Computed properties of Zn3RuOs2F18 (P3)

Zn3RuOs2F18 was derived from ZnOsF6 (R-3; itself a constructed crystal) by rearranging the Zn and Os atoms into a pattern of space group P3, then replacing 33.3% of the Os by Ru in an ordered pattern.

Method
GPAW relaxed the cell in PBEsol, with GPAW's PBE PAW data sets, plane waves to 600 eV, Gaussian smearing of 0.02 eV. A copy was also relaxed with the machine-learned potential SevenNet-0.

Computing times, on virtual CPUs of a shared Intel Xeon server
Method | k-points | One run
PBEsol (GPAW) | 5×5×2 | 12 min on 8 CPUs
SevenNet-0 | n/a | under 1 s on 1 CPU
One run is the wall time to compute the 24-atom cell from scratch, at fixed geometry with those k-points, plus any analysis of its bands, orbitals and charges, which differs between methods.

PBEsol often misses the gap of magnetic compounds like this one. The spins were started parallel, and another order may lie lower.

Structure
The crystal is trigonal, P3 (No. 143), with a = 5.166 Å, c = 13.511 Å. Its sites are F 3d (0.6632, 0.0134, 0.4161), 3d (0.2976, 0.3314, 0.7513), 3d (0.0119, 0.6265, 0.0840), 3d (0.0043, 0.3757, 0.5917), 3d (0.3251, 0.0337, 0.9135), 3d (0.0553, 0.3438, 0.2436); Zn 1c (2/3, 1/3, 0.9974), 1a (0, 0, 0.3729), 1c (2/3, 1/3, 0.4924); Ru 1b (1/3, 2/3, 0.6661); Os 1a (0, 0, 0.8313), 1b (1/3, 2/3, 0.1686).

Properties
Method | Formation energy (eV/atom) | Spin moment per atom (μB) | Volume per atom (Å³) | Bulk modulus (GPa)
PBEsol | −1.830 | 0.25 | 13.01 | n/a
SevenNet-0 | −1.832 | n/a | 14.00 | 19

It has no band gap in PBEsol. PBEsol in the program Quantum ESPRESSO has no result, as it failed a test of convergence.

Stability
At 0 K, SevenNet-0 finds no imaginary vibration at the zone centre. Its PBEsol energy of mixing from ZnOsF6 and ZnRuF6 in the P3 structure is −10 meV/atom.